Relaxed structures: Fd-3m YNi2(111) on Im-3m W(110)

3 cells of YNi2(111) on 10 of W(110), with [10-1] along [1-13]; the film is strained by +4.9% and +2.7% in the plane and −2.6% along its normal. The learned potential PET-MAD placed the film on the substrate, for up to three pairs of terminations. DFT then relaxed up to 6 Å on each side of the interface, with the rest of the substrate held and the rest of the film rigid, and the same atoms of each slab alone.

The interface (36 Ni, 60 W and 18 Y atoms), relaxed in r2SCAN+rVV10:
114
Lattice="0.9119 5.1584 0 -13.6782 0 0 0 0 38.4" pbc="T T F"
W -12.765 1.292 7.547
W -10.03 1.292 7.547
W -7.294 1.292 7.547
W -4.559 1.292 7.547
W -1.823 1.292 7.547
W -10.942 3.872 7.547
W -8.206 3.872 7.547
W -5.47 3.872 7.547
W -2.735 3.872 7.547
W 0.001 3.872 7.547
W -10.941 0.001 9.698
W -8.206 0.001 9.698
W -5.47 0.001 9.698
W -2.734 0.001 9.698
W 0.001 0.001 9.698
W -11.853 2.58 9.698
W -9.118 2.58 9.698
W -6.382 2.58 9.698
W -3.646 2.58 9.698
W -0.911 2.58 9.698
W -12.766 1.29 11.926
W -10.031 1.29 11.926
W -7.295 1.29 11.926
W -4.559 1.29 11.926
W -1.824 1.29 11.926
W -10.943 3.869 11.926
W -8.207 3.869 11.926
W -5.471 3.869 11.926
W -2.736 3.869 11.926
W 0 3.869 11.926
W -11.857 2.575 14.157
W -9.12 2.58 14.159
W -6.384 2.578 14.156
W -3.646 2.581 14.161
W -0.912 2.577 14.165
W -10.034 5.157 14.162
W -7.294 5.157 14.158
W -4.556 5.158 14.162
W -1.823 5.157 14.159
W 0.911 5.158 14.162
W -12.772 1.283 16.401
W -10.034 1.288 16.385
W -7.296 1.299 16.386
W -4.558 1.292 16.39
W -1.822 1.29 16.408
W -10.945 3.862 16.393
W -8.205 3.856 16.387
W -5.467 3.871 16.389
W -2.733 3.867 16.4
W -0.003 3.863 16.407
W -10.063 5.125 18.54
W -11.845 2.54 18.64
W -9.121 2.601 18.642
W -6.398 2.57 18.637
W -3.628 2.609 18.607
W -0.916 2.562 18.582
W -7.269 5.157 18.563
W -4.552 5.154 18.558
W 0.909 5.154 18.629
W -2.735 0.021 18.652
Ni -2.87 4.025 20.733
Ni -12.619 1.117 20.754
Ni -7.75 2.608 20.933
Y -9.67 0.643 21.036
Y -4.805 1.605 21.051
Y 0.011 3.788 21.055
Y -1.827 1.42 21.389
Y -10.698 3.518 21.358
Y -5.855 4.514 21.364
Ni -6.34 2.277 23.148
Ni -3.834 3.112 23.108
Ni -8.253 3.981 23.102
Ni -4.272 0.4 23.223
Ni -11.211 0.669 23.16
Ni -8.654 1.516 23.202
Ni -13.088 2.265 23.152
Ni -1.501 3.98 23.171
Ni -12.628 4.974 23.164
Y -1.879 1.411 24.591
Y -10.681 3.182 24.565
Y -5.835 4.869 24.563
Ni -9.68 0.278 25.088
Ni -4.818 1.972 25.088
Ni 0.055 3.725 25.089
Y -12.601 0.866 25.579
Y -7.741 2.561 25.573
Y -2.897 4.244 25.58
Ni -5.76 0.857 27.075
Ni -10.171 1.674 27.071
Ni -3.366 1.704 27.073
Ni -0.896 2.576 27.075
Ni -12.181 3.424 27.073
Ni -5.308 3.393 27.071
Ni -9.711 4.296 27.075
Ni -7.318 5.143 27.073
Ni -0.444 5.113 27.071
Y -12.609 0.832 28.578
Y -7.745 2.551 28.578
Y -2.882 4.271 28.578
Ni -1.869 1.402 28.989
Ni -10.684 3.121 28.989
Ni -5.821 4.84 28.989
Y -9.665 0.239 29.906
Y -4.802 1.959 29.906
Y 0.062 3.678 29.906
Ni -2.834 0.23 30.856
Ni -7.243 1.121 30.856
Ni -0.384 1.095 30.856
Ni -11.649 1.95 30.856
Ni -9.199 2.814 30.856
Ni -2.379 2.841 30.856
Ni -6.786 3.669 30.856
Ni -4.336 4.534 30.856
Ni -11.194 4.56 30.856

The strained slab of Fd-3m YNi2(111) alone (36 Ni and 18 Y atoms), relaxed in r2SCAN+rVV10:
54
Lattice="0.9119 5.1584 0 -13.6782 0 0 0 0 24" pbc="T T F"
Y -9.698 0.299 6.801
Y -4.834 2.018 6.801
Y 0.029 3.738 6.801
Ni -12.623 0.841 7.486
Ni -7.76 2.561 7.486
Ni -2.896 4.28 7.486
Y -1.881 1.408 7.997
Y -10.696 3.127 7.997
Y -5.832 4.847 7.997
Ni -11.099 0.533 9.359
Ni -4.326 0.599 9.359
Ni -8.741 1.366 9.358
Ni -13.141 2.318 9.359
Ni -6.236 2.252 9.359
Ni -3.878 3.085 9.358
Ni -8.277 4.038 9.359
Ni -1.372 3.972 9.359
Ni -12.693 4.805 9.358
Y -1.876 1.412 11.013
Y -10.691 3.131 11.013
Y -5.828 4.851 11.013
Ni -9.676 0.256 11.388
Ni -4.813 1.976 11.388
Ni 0.05 3.695 11.388
Y -12.609 0.818 11.79
Y -7.746 2.538 11.79
Y -2.883 4.257 11.79
Ni -5.758 0.839 13.368
Ni -10.17 1.656 13.364
Ni -3.365 1.686 13.365
Ni -0.895 2.558 13.368
Ni -12.18 3.406 13.365
Ni -5.306 3.375 13.364
Ni -9.71 4.278 13.368
Ni -7.316 5.125 13.365
Ni -0.443 5.095 13.364
Y -12.607 0.814 14.87
Y -7.744 2.533 14.87
Y -2.881 4.253 14.87
Ni -1.868 1.384 15.282
Ni -10.682 3.103 15.282
Ni -5.819 4.822 15.282
Y -9.664 0.221 16.199
Y -4.8 1.941 16.199
Y 0.063 3.66 16.199
Ni -2.833 0.212 17.149
Ni -7.241 1.103 17.148
Ni -0.383 1.077 17.149
Ni -11.648 1.932 17.149
Ni -9.198 2.796 17.149
Ni -2.378 2.823 17.148
Ni -6.784 3.651 17.149
Ni -11.193 4.542 17.148
Ni -4.334 4.516 17.149

The interface (36 Ni, 60 W and 18 Y atoms), relaxed in r2SCAN+rVV10:
114
Lattice="0.9119 5.1584 0 -13.6782 0 0 0 0 38.4" pbc="T T F"
W -12.765 1.292 7.001
W -10.03 1.292 7.001
W -7.294 1.292 7.001
W -4.559 1.292 7.001
W -1.823 1.292 7.001
W -10.942 3.872 7.001
W -8.206 3.872 7.001
W -5.47 3.872 7.001
W -2.735 3.872 7.001
W 0.001 3.872 7.001
W -10.941 0.001 9.152
W -8.206 0.001 9.152
W -5.47 0.001 9.152
W -2.734 0.001 9.152
W 0.001 0.001 9.152
W -11.853 2.58 9.152
W -9.118 2.58 9.152
W -6.382 2.58 9.152
W -3.646 2.58 9.152
W -0.911 2.58 9.152
W -12.766 1.29 11.38
W -10.031 1.29 11.38
W -7.295 1.29 11.38
W -4.559 1.29 11.38
W -1.824 1.29 11.38
W -10.943 3.869 11.38
W -8.207 3.869 11.38
W -5.471 3.869 11.38
W -2.736 3.869 11.38
W 0 3.869 11.38
W -10.941 0.001 13.61
W -8.204 0.002 13.611
W -5.47 0 13.613
W -11.859 2.579 13.617
W -9.117 2.58 13.609
W -6.38 2.583 13.619
W -3.649 2.576 13.614
W -0.916 2.575 13.609
W -1.825 5.156 13.623
W 0.91 5.154 13.612
W -12.771 1.288 15.84
W -10.025 1.299 15.834
W -10.946 3.858 15.843
W -8.205 3.88 15.849
W -7.291 1.302 15.853
W -4.562 1.288 15.864
W -1.829 1.274 15.856
W -5.472 3.872 15.857
W -2.733 3.864 15.856
W -0.001 3.856 15.86
W -10.938 0.033 17.993
W -8.203 0.017 18.03
W -3.662 2.55 18.022
W -6.367 2.635 18.046
W 0.882 5.097 18.014
W -5.471 0.001 18.098
W -2.729 0.002 18.071
W -0.919 2.519 18.081
W -11.836 2.569 18.073
W -9.117 2.608 18.064
Ni -4.58 1.322 20.048
Ni 0.235 3.474 20.038
Ni -8.538 4.307 20.011
Y -12.393 0.484 20.55
Y -7.524 1.542 20.572
Y -2.745 3.66 20.565
Ni -9.996 0.909 22.038
Ni -3.157 1.028 22.027
Ni -0.765 1.971 22.03
Ni -5.159 2.698 22.038
Ni -11.979 2.858 22.007
Ni -9.571 3.489 22.03
Ni -7.112 4.3 22.049
Ni -5.597 0.09 22.074
Ni -0.287 4.579 22.065
Y -12.449 0.144 23.56
Y -7.599 1.836 23.578
Y -2.719 3.594 23.584
Ni -1.707 0.758 24.008
Ni -10.544 2.393 23.978
Ni -5.655 4.125 24.008
Y -4.639 1.281 24.424
Y 0.227 2.998 24.418
Y -8.601 4.681 24.421
Ni -7.079 0.408 25.978
Ni -0.243 0.414 25.979
Ni -11.488 1.27 25.98
Ni -9.058 2.134 25.979
Ni -2.215 2.128 25.978
Ni -6.624 2.989 25.98
Ni -11.03 3.848 25.978
Ni -4.195 3.853 25.979
Ni -1.761 4.709 25.98
Y -4.65 1.274 27.513
Y 0.214 2.994 27.513
Y -8.601 4.713 27.513
Ni -12.445 0.115 27.97
Ni -7.582 1.834 27.97
Ni -2.719 3.554 27.97
Y -1.702 0.68 28.378
Y -10.517 2.4 28.378
Y -5.654 4.119 28.378
Ni -8.541 0.677 29.929
Ni -12.941 1.532 29.925
Ni -6.112 1.537 29.927
Ni -3.678 2.397 29.929
Ni -8.077 3.252 29.925
Ni -1.248 3.257 29.927
Ni -12.492 4.116 29.929
Ni -10.063 4.976 29.927
Ni -3.214 4.971 29.925
Y -1.69 0.69 31.386
Y -10.505 2.409 31.386
Y -5.641 4.129 31.386

The strained slab of Fd-3m YNi2(111) alone (36 Ni and 18 Y atoms), relaxed in r2SCAN+rVV10:
54
Lattice="0.9119 5.1584 0 -13.6782 0 0 0 0 25.6" pbc="T T F"
Y -12.475 0.141 7.346
Ni -4.666 1.297 7.274
Y -7.595 1.879 7.348
Ni 0.196 3.017 7.274
Y -2.741 3.589 7.348
Ni -8.612 4.737 7.275
Ni -5.635 0.097 9.025
Ni -10.037 1.035 9.025
Ni -3.151 0.979 9.022
Ni -0.774 1.818 9.025
Ni -11.965 2.697 9.02
Ni -5.175 2.753 9.026
Ni -9.586 3.536 9.024
Ni -7.1 4.418 9.023
Ni -0.312 4.473 9.026
Y -12.454 0.13 10.49
Y -7.592 1.849 10.492
Y -2.729 3.569 10.492
Ni -1.716 0.696 10.992
Ni -10.531 2.416 10.992
Ni -5.668 4.134 10.993
Y -4.647 1.257 11.413
Y 0.217 2.976 11.412
Y -8.598 4.696 11.413
Ni -7.08 0.399 12.954
Ni -0.245 0.405 12.954
Ni -11.489 1.261 12.956
Ni -9.06 2.124 12.954
Ni -2.217 2.119 12.954
Ni -6.626 2.98 12.956
Ni -11.032 3.838 12.954
Ni -4.196 3.844 12.954
Ni -1.762 4.7 12.956
Y -4.651 1.265 14.489
Y 0.212 2.984 14.489
Y -8.603 4.704 14.489
Ni -12.447 0.106 14.946
Ni -7.583 1.825 14.946
Ni -2.72 3.545 14.946
Y -1.704 0.671 15.354
Y -10.519 2.39 15.354
Y -5.655 4.11 15.354
Ni -8.543 0.668 16.904
Ni -12.942 1.523 16.901
Ni -6.113 1.528 16.903
Ni -3.679 2.387 16.904
Ni -8.079 3.243 16.901
Ni -1.25 3.247 16.903
Ni -12.494 4.107 16.904
Ni -10.065 4.967 16.903
Ni -3.215 4.962 16.901
Y -1.692 0.681 18.362
Y -10.506 2.4 18.362
Y -5.643 4.12 18.362
